Relaxed point defects in Ca3MgO4 (Cmmm)

Each is one defect in a periodic cell, named by the atoms that it adds and removes. Nearby atoms may have rearranged, and its site needn't be the most stable one. Unless it was free, the lattice is the bulk crystal's, which may come from another functional.

One interstitial Ni atom (Ca27Mg9NiO36, charge +2, atomic moments summing to 1.9 μB), loosely relaxed in r2SCAN:
73
Lattice="0 9.3293 -3.3015 0 0 -9.9046 -9.9036 4.6647 0" pbc="T T T"
Mg -3.307 9.837 -12.335
Ca -1.64 6.971 -11.564
O -8.375 9.287 -11.568
Ca -8.281 11.617 -11.575
O -1.696 9.343 -11.451
O -4.915 9.344 -11.445
O -0.015 2.35 -9.923
Mg -6.613 4.652 -9.928
Ca -3.306 4.661 -9.908
Mg -0.004 4.655 -9.928
O -6.604 6.882 -9.93
O -0.01 6.881 -9.926
O -3.306 7.065 -9.927
Ca -6.649 9.292 -9.898
O -6.647 11.724 -9.899
Ca -9.877 13.959 -9.897
O -3.306 2.28 -9.816
Mg -3.309 9.266 -9.728
O -8.164 4.619 -8.269
O -5.071 4.667 -8.261
O -1.543 4.665 -8.259
Ca -8.252 6.946 -8.282
Ca -4.973 6.955 -8.27
Ca -1.637 6.955 -8.271
O -8.362 9.283 -8.264
O -4.84 9.292 -8.262
O -1.77 9.292 -8.261
Ca -8.254 11.624 -8.264
Ca -4.974 11.631 -8.271
Ca -5.072 2.428 -8.196
Ca -1.538 2.425 -8.199
Mg -3.303 9.331 -6.886
O -3.305 2.178 -6.647
Mg -6.674 4.614 -6.634
Ca -3.306 4.617 -6.616
O -6.646 6.862 -6.639
O -3.305 7.032 -6.601
O -9.871 7.063 -6.591
Mg -9.844 9.276 -6.638
Ca -6.652 9.282 -6.637
O -9.866 11.53 -6.635
O -6.59 11.683 -6.6
Ca -9.85 13.947 -6.635
O -4.909 9.231 -5.052
O -1.697 9.23 -5.058
Ca -1.639 2.3 -4.968
O -8.148 4.631 -4.957
O -5.043 4.584 -4.952
O -1.559 4.583 -4.955
Ca -5.084 6.807 -5.042
Ca -1.526 6.804 -5.044
O -8.34 9.293 -4.953
Ca -8.229 11.62 -4.956
Ca -8.268 6.969 -4.945
Ca -4.954 11.633 -4.949
Ni -3.302 8.657 -4.383
O -3.304 7.049 -3.43
O -3.305 2.154 -3.312
O -0.018 2.353 -3.295
Mg -6.606 4.591 -3.288
Ca -3.303 4.567 -3.325
Mg 0.001 4.592 -3.282
O -6.591 6.894 -3.312
O -0.02 6.892 -3.321
Ca -6.642 9.286 -3.289
O -6.594 11.682 -3.31
Ca -9.875 13.949 -3.294
O -8.15 4.62 -1.655
O -5.03 4.633 -1.676
O -1.581 4.634 -1.674
Ca -8.258 6.952 -1.663
Ca -4.974 6.97 -1.66
Ca -1.655 2.304 -1.647

One interstitial Ni atom (Ca27Mg9NiO36, charge +4, atomic moments summing to 1.9 μB), loosely relaxed in r2SCAN:
73
Lattice="0 9.3293 -3.3015 0 0 -9.9046 -9.9036 4.6647 0" pbc="T T T"
Ca -9.857 13.944 -13.167
Mg -3.306 9.5 -12.602
Ca -8.264 11.616 -11.55
Ca -1.625 6.953 -11.537
O -8.385 9.28 -11.543
O -4.872 9.314 -11.458
O -1.739 9.313 -11.458
O -0.018 2.363 -9.905
Mg -6.615 4.634 -9.897
Ca -3.299 4.631 -9.892
O -6.588 6.859 -9.909
O -0.015 6.875 -9.9
O -3.302 7.037 -9.899
Mg -9.887 9.298 -9.906
Ca -6.634 9.293 -9.904
Mg -3.304 9.286 -9.894
O -6.63 11.732 -9.912
Ca -9.877 13.962 -9.91
O -3.305 2.138 -9.849
O -8.135 4.621 -8.262
Ca -8.251 6.955 -8.271
Ca -4.981 6.965 -8.26
Ca -1.623 6.963 -8.263
O -8.372 9.29 -8.266
O -4.863 9.308 -8.338
O -1.739 9.309 -8.339
Ca -8.25 11.629 -8.262
Ca -5.014 11.655 -8.284
Ca -5.001 2.355 -8.22
Ca -1.601 2.352 -8.228
O -5.027 4.658 -8.22
O -1.579 4.66 -8.212
Mg -3.301 9.486 -7.172
Mg -6.666 4.601 -6.663
Mg -9.846 9.265 -6.673
O -3.302 2.225 -6.6
Ca -3.307 4.571 -6.586
O -6.631 6.874 -6.627
O -9.882 7.075 -6.609
Ca -6.66 9.287 -6.635
O -9.874 11.527 -6.623
O -6.592 11.696 -6.587
Ca -9.842 13.949 -6.635
O -3.302 7.368 -6.438
Ca -1.599 2.324 -4.979
O -8.134 4.632 -4.954
Ca -5.189 6.766 -4.952
O -4.969 9.258 -4.953
O -1.637 9.257 -4.966
O -5.005 4.595 -4.927
O -1.597 4.591 -4.933
Ca -1.418 6.762 -4.95
Ca -8.283 6.968 -4.947
Ni -3.301 8.549 -4.928
O -8.35 9.288 -4.939
Ca -8.215 11.613 -4.938
Ca -4.945 11.616 -4.94
O -3.304 7.378 -3.441
O -3.302 2.134 -3.342
O -0.014 2.359 -3.286
Ca -3.302 4.519 -3.303
O -6.625 6.871 -3.265
Ca -6.658 9.282 -3.254
O -9.888 11.534 -3.272
O -6.582 11.703 -3.295
Mg -6.634 4.575 -3.241
Mg -9.876 9.243 -3.227
O -5.015 4.623 -1.673
O -1.592 4.622 -1.674
Ca -1.653 2.289 -1.635
O -8.148 4.609 -1.644
Ca -8.264 6.944 -1.63
Ca -4.978 6.952 -1.632

One interstitial Ni atom (Ca27Mg9NiO36), loosely relaxed in r2SCAN:
73
Lattice="0 9.3293 -3.3015 0 0 -9.9046 -9.9036 4.6647 0" pbc="T T T"
Ca -9.851 13.958 -13.178
Mg -3.304 9.55 -12.657
Ca -1.65 6.948 -11.554
Ca -8.267 11.637 -11.554
O -8.38 9.301 -11.539
O -4.857 9.332 -11.468
O -1.752 9.331 -11.468
O -0.009 2.374 -9.899
Mg -6.591 4.63 -9.92
Mg -0.01 4.633 -9.915
Ca -3.301 4.654 -9.898
O -6.613 6.899 -9.913
O -0.001 6.903 -9.907
O -3.304 7.069 -9.903
Ca -6.632 9.302 -9.908
Mg -3.304 9.303 -9.91
O -6.638 11.718 -9.907
Ca -9.884 13.973 -9.904
O -3.303 2.297 -9.783
O -5.077 4.656 -8.265
O -1.529 4.657 -8.258
Ca -8.246 6.976 -8.263
Ca -4.964 6.963 -8.257
Ca -1.644 6.965 -8.254
O -8.362 9.309 -8.271
O -4.86 9.335 -8.346
O -1.748 9.336 -8.344
Ca -8.262 11.64 -8.258
Ca -5.009 2.379 -8.217
Ca -1.597 2.379 -8.214
O -8.147 4.644 -8.237
Mg -3.303 9.551 -7.163
O -3.304 6.896 -6.668
O -3.303 2.229 -6.604
Ca -3.306 4.63 -6.604
Mg -6.625 4.686 -6.602
O -6.611 6.891 -6.613
O -9.866 7.063 -6.604
Mg -9.891 9.346 -6.594
Ca -6.653 9.303 -6.626
O -9.892 11.553 -6.612
O -6.601 11.716 -6.604
Ca -9.845 13.964 -6.629
Ca -5.011 2.377 -4.991
Ca -1.592 2.377 -4.991
O -8.147 4.646 -4.973
O -1.533 4.65 -4.964
O -5.078 4.65 -4.959
Ca -1.664 6.967 -4.952
Ni -3.295 9.182 -4.957
O -8.37 9.31 -4.953
O -1.448 9.278 -4.952
Ca -8.233 6.981 -4.945
Ca -4.938 6.967 -4.948
O -5.144 9.279 -4.94
Ca -8.254 11.636 -4.948
Ca -4.931 11.597 -4.948
O -3.303 2.268 -3.423
O -0.005 2.383 -3.304
Mg -6.588 4.641 -3.28
Ca -3.303 4.616 -3.303
Mg -0.016 4.642 -3.293
O -6.611 6.881 -3.281
Ca -6.661 9.296 -3.271
O -9.902 11.542 -3.288
O -6.604 11.708 -3.296
O -3.303 6.887 -3.239
Ca -1.676 2.268 -1.649
O -8.123 4.636 -1.647
O -5.053 4.612 -1.632
O -1.553 4.612 -1.635
Ca -4.961 6.949 -1.65
Ca -8.271 6.964 -1.647

One interstitial Ni atom (Ca27Mg9NiO36, charge +1, atomic moments summing to 1 μB), loosely relaxed in r2SCAN:
73
Lattice="0 9.3293 -3.3015 0 0 -9.9046 -9.9036 4.6647 0" pbc="T T T"
Ca -9.878 13.945 -13.187
Mg -3.308 9.697 -12.488
Ca -1.663 6.965 -11.586
Ca -8.269 11.616 -11.557
O -8.383 9.283 -11.547
O -4.883 9.34 -11.422
O -1.732 9.339 -11.424
O -0.016 2.359 -9.903
Mg -6.609 4.638 -9.929
Ca -3.304 4.645 -9.912
Mg -0.002 4.64 -9.926
O -6.6 6.881 -9.928
O -0.015 6.883 -9.929
O -3.305 7.049 -9.925
Ca -6.64 9.292 -9.896
O -6.635 11.715 -9.893
Ca -9.882 13.96 -9.892
O -3.304 2.267 -9.801
Mg -3.305 9.282 -9.804
O -8.158 4.619 -8.251
O -5.064 4.654 -8.262
O -1.548 4.655 -8.255
Ca -8.254 6.949 -8.273
Ca -4.975 6.943 -8.276
Ca -1.633 6.945 -8.273
O -8.371 9.284 -8.266
O -4.845 9.289 -8.294
O -1.764 9.292 -8.293
Ca -8.258 11.621 -8.264
Ca -4.979 11.638 -8.26
Ca -5.036 2.398 -8.196
Ca -1.573 2.397 -8.194
Mg -3.303 9.316 -6.988
O -3.305 2.233 -6.606
Mg -6.654 4.636 -6.611
Ca -3.309 4.641 -6.611
O -6.637 6.855 -6.633
O -3.307 7.049 -6.64
O -9.876 7.055 -6.588
Mg -9.866 9.297 -6.606
Ca -6.662 9.283 -6.63
O -9.873 11.518 -6.628
O -6.6 11.694 -6.598
Ca -9.839 13.945 -6.631
Ca -1.632 2.309 -4.957
O -8.138 4.627 -4.962
O -5.05 4.599 -4.953
O -1.562 4.599 -4.96
Ca -5.055 6.866 -4.996
Ca -1.555 6.864 -4.999
O -5.089 9.24 -4.994
O -1.518 9.241 -5.006
Ca -8.26 6.964 -4.943
O -8.369 9.289 -4.942
Ca -8.238 11.618 -4.947
Ca -4.953 11.596 -4.938
Ni -3.299 8.785 -4.6
O -3.308 7.058 -3.425
O -3.306 2.136 -3.312
O -0.008 2.363 -3.294
Mg -6.599 4.607 -3.277
Ca -3.304 4.605 -3.316
Mg -0.003 4.608 -3.285
O -6.614 6.871 -3.29
O 0.001 6.869 -3.297
Ca -6.639 9.283 -3.275
O -6.599 11.694 -3.295
O -5.028 4.618 -1.668
O -1.58 4.62 -1.669
Ca -4.953 6.965 -1.679
Ca -1.654 2.269 -1.641
O -8.127 4.617 -1.641
Ca -8.265 6.949 -1.646

One interstitial Ni atom (Ca27Mg9NiO36, charge +3, atomic moments summing to 2.8 μB), loosely relaxed in r2SCAN:
73
Lattice="0 9.3293 -3.3015 0 0 -9.9046 -9.9036 4.6647 0" pbc="T T T"
Ca -9.853 13.953 -13.165
Mg -3.305 9.616 -12.58
Ca -1.639 6.959 -11.537
O -8.385 9.285 -11.549
O -4.87 9.319 -11.47
O -1.741 9.32 -11.47
Ca -8.265 11.619 -11.549
O -3.304 2.19 -9.853
O -0.022 2.359 -9.905
Mg -6.612 4.638 -9.907
Ca -3.305 4.641 -9.891
O -6.587 6.877 -9.907
O -0.025 6.881 -9.906
O -3.306 7.043 -9.895
Mg -9.894 9.306 -9.91
Ca -6.64 9.299 -9.908
Mg -3.307 9.288 -9.869
O -6.634 11.729 -9.909
Ca -9.879 13.969 -9.905
O -8.145 4.621 -8.261
Ca -8.257 6.954 -8.276
Ca -4.981 6.965 -8.262
Ca -1.629 6.968 -8.261
O -8.367 9.291 -8.263
O -4.864 9.308 -8.323
O -1.748 9.308 -8.32
Ca -8.253 11.632 -8.265
Ca -5.005 11.646 -8.282
Ca -5.013 2.373 -8.213
Ca -1.594 2.374 -8.213
O -5.034 4.666 -8.218
O -1.577 4.668 -8.213
Mg -3.306 9.485 -7.115
Mg -6.675 4.598 -6.655
Mg -9.849 9.26 -6.662
O -3.305 2.244 -6.603
Ca -3.307 4.573 -6.589
O -6.639 6.88 -6.632
O -9.878 7.067 -6.608
Ca -6.665 9.291 -6.636
O -9.872 11.541 -6.63
O -6.593 11.689 -6.589
Ca -9.843 13.952 -6.632
O -3.307 7.345 -6.417
Ca -1.607 2.315 -4.981
Ca -5.213 6.748 -4.965
Ca -1.4 6.745 -4.968
O -4.929 9.254 -4.956
O -1.678 9.253 -4.954
O -8.144 4.636 -4.95
O -5.024 4.584 -4.931
O -1.583 4.581 -4.936
Ca -8.293 6.975 -4.942
O -8.343 9.294 -4.945
Ca -8.214 11.621 -4.938
Ca -4.956 11.639 -4.938
Ni -3.302 8.477 -4.848
O -3.306 7.227 -3.46
O -3.304 2.151 -3.329
O -0.016 2.356 -3.28
Ca -3.305 4.552 -3.301
O -6.622 6.889 -3.267
Ca -6.662 9.291 -3.253
O -9.898 11.548 -3.271
O -6.588 11.693 -3.296
Mg -6.631 4.574 -3.242
Mg -9.886 9.235 -3.231
O -5.026 4.629 -1.668
O -1.588 4.632 -1.667
Ca -1.647 2.31 -1.637
O -8.152 4.617 -1.643
Ca -8.266 6.95 -1.631
Ca -4.977 6.957 -1.633
